Relaxed surfaces of GeS2 (I-42d)

Miller indices refer to the conventional cell with roughly a = 10.9 Å, c = 19.0 Å. A slab's termination, or an adsorbate's site, needn't be the most stable one. Unless it was free, the lattice is the bulk crystal's, which may come from another functional.

A (101) slab (32 Ge and 64 S atoms), relaxed in r2SCAN with the first 58 atoms held:
96
Lattice="12.3047 0 0 -2.4551 19.692 0 0 0 32.9657" pbc="T T F"
Ge 0.121 4.532 11.426
Ge 5.046 14.378 11.426
S -0.796 6.553 11.601
S 4.129 16.399 11.601
S 5.341 6.077 11.716
S 10.266 15.923 11.716
S 9.404 1.451 11.832
S 2.024 11.297 11.832
Ge 7.236 0.973 12.007
Ge -0.144 10.819 12.007
Ge 3.242 5.668 12.302
Ge 8.166 15.514 12.302
S 2.567 7.779 12.538
S 7.492 17.625 12.538
S 6.018 2.677 12.77
S -1.362 12.523 12.77
Ge 0.463 7.485 13.182
Ge 5.388 17.331 13.182
S -0.135 3.314 13.263
S 4.79 13.16 13.263
S -0.424 9.444 13.725
S 4.501 19.29 13.725
S 3.251 4.528 14.215
S 8.176 14.374 14.215
Ge 1.084 4.478 14.722
Ge 6.009 14.324 14.722
S 0.263 6.491 15.168
S 5.187 16.337 15.168
S 0.804 3.159 16.483
S 5.728 13.005 16.483
S 3.794 4.725 17.798
S 8.719 14.571 17.798
Ge 1.691 4.175 18.244
Ge 6.616 14.021 18.244
S 0.431 5.939 18.751
S 5.356 15.785 18.751
S 6.569 5.946 19.241
S -0.811 15.792 19.241
S 1.49 2.501 19.703
S 6.415 12.347 19.703
Ge 4.469 5.481 19.783
Ge 9.394 15.327 19.783
S 9.595 7.042 20.196
S 2.215 16.888 20.196
S 3.443 7.341 20.427
S 8.368 17.187 20.427
Ge 1.349 6.614 20.663
Ge 6.273 16.46 20.663
Ge 7.501 6.995 20.958
Ge 0.121 16.841 20.958
S 6.584 9.016 21.134
S -0.796 18.862 21.134
S 0.417 8.54 21.249
S 5.341 18.386 21.249
S 4.479 3.914 21.365
S 9.404 13.76 21.365
Ge 2.311 3.436 21.54
Ge 7.236 13.282 21.54
S 5.767 0.906 6.819
S 8.709 2.247 8.269
S 1.348 12.08 8.258
Ge 6.567 1.67 8.636
Ge -0.723 11.612 8.813
S 5.36 3.486 9.206
S 10.293 13.344 9.205
S 11.489 3.492 9.715
S 4.132 13.314 9.698
S -0.977 9.879 10.146
S 6.403 0.044 10.188
Ge 9.375 3.004 10.229
Ge 2.041 12.863 10.257
S 2.213 4.587 10.665
S 7.145 14.414 10.663
S 8.367 4.864 10.916
S 0.995 14.725 10.85
Ge 6.265 4.135 11.107
Ge -1.091 14.012 11.156
Ge 10.624 8.149 21.812
Ge 3.234 17.965 21.855
S 5.009 0.394 22.046
S 9.946 10.244 22.12
S 1.1 5.154 22.305
S 6.008 14.972 22.299
Ge 2.918 0.077 22.734
Ge 7.826 9.971 22.711
S 7.252 5.76 22.817
S -0.123 15.623 22.782
S 2.038 2.069 23.251
S 6.936 11.909 23.27
S 10.642 7.003 23.759
S 3.258 16.86 23.761
Ge 8.484 7.006 24.147
Ge 1.081 16.728 24.332
S 7.615 8.937 24.709
S 0.258 18.792 24.698
S 0.954 15.634 26.15

A (100) slab (16 Ge and 32 S atoms), relaxed in r2SCAN:
48
Lattice="11.009 0 0 0 19.0586 0 0 0 24.909" pbc="T T F"
S 2.111 16.561 6.824
S 10.643 0 7.092
S 5.921 4.775 7.106
S 8.263 2.38 7.376
Ge 1.121 17.752 8.211
Ge 4.645 5.819 8.501
Ge 9.669 1.184 8.653
Ge 6.939 3.506 8.722
S 2.61 0.015 9.32
S 2.906 4.781 9.27
S 5.473 2.154 9.701
S 10.996 2.631 9.72
S 5.535 7.399 9.681
S 10.996 16.462 9.705
S 8.417 0.058 10.11
S 8.106 4.766 10.126
Ge 1.393 1.198 10.696
Ge 4.107 3.54 10.773
Ge 10.013 17.875 11.055
Ge 6.559 5.98 11.165
S 2.68 2.457 12.044
S 0.377 0.039 12.313
S 5.048 4.843 12.315
S 7.841 7.233 12.428
S 8.673 16.763 12.481
S 5.128 9.568 12.596
S 0.456 14.372 12.594
S 2.825 11.987 12.865
Ge 9.954 15.509 13.744
Ge 6.5 8.345 13.854
Ge 1.398 13.069 14.136
Ge 4.112 10.727 14.213
S 8.096 9.588 14.799
S 8.407 14.295 14.783
S 5.517 6.933 15.204
S 0.032 11.683 15.207
S 5.518 12.161 15.189
S 10.978 16.928 15.228
S 2.895 9.545 15.589
S 2.598 14.311 15.639
Ge 9.574 13.035 16.187
Ge 6.844 10.713 16.256
Ge 0.859 15.348 16.408
Ge 4.384 8.223 16.698
S 8.251 11.91 17.533
S 5.87 9.529 17.817
S 10.592 14.304 17.803
S 3.394 7.032 18.085

A (101) slab (16 Ge and 32 S atoms), relaxed in r2SCAN with the first 23 atoms held:
48
Lattice="11.009 0 0 -5.5045 11.0049 0 0 0 31.6505" pbc="T T F"
Ge 1.397 9.086 11.426
S 0 7.361 11.601
S 3.185 2.059 11.716
S 5.504 7.761 11.832
Ge 6.902 6.037 12.007
Ge 4.49 0.364 12.302
S -2.601 9.821 12.538
S 5.923 4.185 12.77
Ge -1.397 8.071 13.182
S 2.601 9.402 13.263
S -2.752 6.401 13.725
S 5.504 0.882 14.215
Ge 1.014 9.971 14.722
S -0.418 8.336 15.168
S 2.32 10.31 16.483
S 5.086 1.28 17.798
Ge 1.014 10.65 18.244
S 0 8.734 18.751
S 2.752 3.215 19.241
S 8.105 0.214 19.703
Ge 4.107 1.545 19.783
S 0.418 5.431 20.196
S -2.601 10.8 20.427
S 7.613 4.734 6.837
S 5.096 6.786 8.267
Ge 6.558 5.133 8.655
S 5.483 3.237 9.211
S 2.759 8.731 9.717
S 8.105 5.71 10.181
Ge 4.119 7.049 10.234
S 0.424 10.943 10.672
S 2.908 5.313 10.913
Ge 4.495 3.758 11.119
Ge -1.016 9.252 20.652
Ge 1.395 3.578 20.958
S 0.014 1.845 21.163
S -2.338 7.563 21.24
S 5.498 2.247 21.377
Ge 6.898 0.522 21.534
Ge -1.034 5.862 21.815
S 8.406 4.304 22.086
S 0.411 9.677 22.302
Ge 9.609 2.553 22.726
S 2.598 3.919 22.808
S 8.246 0.884 23.264
S -0.047 6.389 23.753
Ge 0.993 4.486 24.241
S -0.413 2.829 24.713

A (301) slab (24 Ge and 48 S atoms), relaxed in r2SCAN with the first 37 atoms held:
72
Lattice="11.009 0 0 -5.5045 29.113 0 0 0 27.7177" pbc="T T F"
Ge 4.107 3.301 11.176
S -2.752 21.493 11.283
Ge 1.014 17.793 11.51
S 5.923 23.9 11.46
S 3.185 26.253 11.759
Ge 6.519 5.6 12.008
S -5.086 28.607 12.058
S 2.752 1.901 12.235
Ge -1.397 20.093 12.342
S 0 16.149 12.616
S 2.601 18.808 12.702
Ge -4.107 22.4 12.787
Ge 4.49 24.844 12.868
S 5.086 4.201 12.965
S -2.601 18.65 13.524
S 5.504 20.827 13.517
S 7.824 6.498 13.561
S 0 21.281 13.604
S 2.904 23.458 13.597
S 5.086 8.794 14.157
Ge -1.014 17.265 14.254
Ge 1.397 19.709 14.335
S -2.904 23.3 14.419
S 5.504 25.96 14.505
Ge 4.107 22.016 14.779
S 2.752 11.095 14.886
Ge 6.519 7.395 15.114
S 0.418 13.502 15.063
S -2.32 15.855 15.362
Ge -4.49 24.315 15.611
S 0.418 18.209 15.662
S 2.752 20.616 15.839
Ge 4.107 9.694 15.946
S 5.504 5.751 16.22
S 8.105 8.41 16.306
Ge 1.397 12.001 16.39
Ge -1.014 14.445 16.471
S 10.611 0.495 6.912
S 8.258 2.778 7.644
S 5.891 5.183 7.804
Ge -4.502 28.18 7.891
Ge 9.629 1.377 8.712
S 5.464 26.551 8.985
S 2.596 0.079 9.082
Ge 6.894 3.676 9.147
Ge 4.542 6.07 9.298
S 5.47 2.129 9.859
S 2.917 29.053 9.884
S 0.023 2.565 9.964
S 2.898 4.764 9.974
S -0.397 19.183 10.526
Ge 1.396 0.981 10.727
Ge 4.484 27.66 10.661
S 8.084 4.615 10.756
S 5.52 7.263 10.861
S 5.07 22.894 16.548
S 2.899 8.257 17.106
S -0.018 10.432 17.09
S 5.525 10.891 17.171
S 8.403 13.048 17.16
S -3.465 25.253 17.239
Ge 4.437 6.819 17.891
Ge 6.886 9.304 17.95
S 2.593 12.916 18.005
S -0.033 15.572 18.095
Ge -1.396 11.625 18.381
S 3.396 5.323 19.004
S 5.9 7.821 19.257
Ge 1.045 13.966 19.252
S 8.256 10.22 19.432
S -0.422 12.53 20.147
S 2.083 14.94 20.845

A (112) slab (16 Ge and 32 S atoms), relaxed in r2SCAN with the first 18 atoms held:
48
Lattice="12.3047 0 0 0 15.5691 0 0 0 25.9573" pbc="T T F"
Ge 7.236 7.514 10.779
Ge 1.084 11.947 10.779
S 6.956 7.479 12.979
S 0.804 11.983 12.979
S 0.431 0 13.069
S 6.584 3.892 13.069
S 9.947 5.436 13.06
S 3.794 14.026 13.06
S 6.569 0.306 13.452
S 9.595 1.757 13.537
S 3.443 2.135 13.537
S 0.417 3.586 13.452
Ge 7.843 5.598 13.749
Ge 1.691 13.864 13.749
Ge 4.469 0.271 14.166
Ge 1.349 1.705 14.168
Ge 7.501 2.187 14.168
Ge 10.621 3.622 14.166
S 5.736 4.286 6.703
S 5.371 7.808 7.037
S 11.54 11.681 6.97
S 2.587 13.236 7.012
S 8.701 6.214 7.057
S 11.471 8.085 7.369
S 5.386 11.396 7.448
S 2.23 9.55 7.475
S 8.395 9.915 7.521
Ge 6.536 5.965 7.672
Ge 0.579 13.148 7.811
Ge 9.361 8.004 8.138
Ge 6.299 9.457 8.14
Ge 0.132 9.906 8.124
Ge 3.302 11.374 8.138
S 0.258 13.854 9.838
S 6.389 5.685 9.912
S 12.112 10.19 10.294
S 3.246 11.72 10.33
S 9.417 7.809 10.357
S 6.076 9.38 10.351
S 1.485 13.436 15.899
S 7.637 6.029 15.951
S 1.101 1.539 16.346
S 4.488 15.55 16.349
S 7.239 2.355 16.399
S 10.642 3.91 16.399
Ge 8.48 4.14 16.682
Ge 2.313 15.281 16.91
S 2.182 15.015 18.996
